Relaxed surfaces of LaBiS2O (P21/m)

Miller indices refer to the conventional cell with roughly a = 4.1 Å, b = 4.0 Å, c = 13.8 Å, beta = 90.3°. A slab's termination, or an adsorbate's site, needn't be the most stable one. Unless it was free, the lattice is the bulk crystal's, which may come from another functional.

A (001) slab (2 Bi, 2 La, 2 O and 4 S atoms), relaxed in r2SCAN+rVV10:
10
Lattice="4.0316 0 0 0 4.055 0 0 0 26.5385" pbc="T T F"
S 3.024 2.867 7.878
Bi 1.008 1.132 8.145
S 1.008 1.012 10.615
La 3.024 3.038 12.021
O 3.024 1.012 13.267
O 1.008 3.043 13.271
La 1.008 1.017 14.518
S 3.024 3.043 15.923
Bi 3.024 2.923 18.394
S 1.008 1.188 18.66
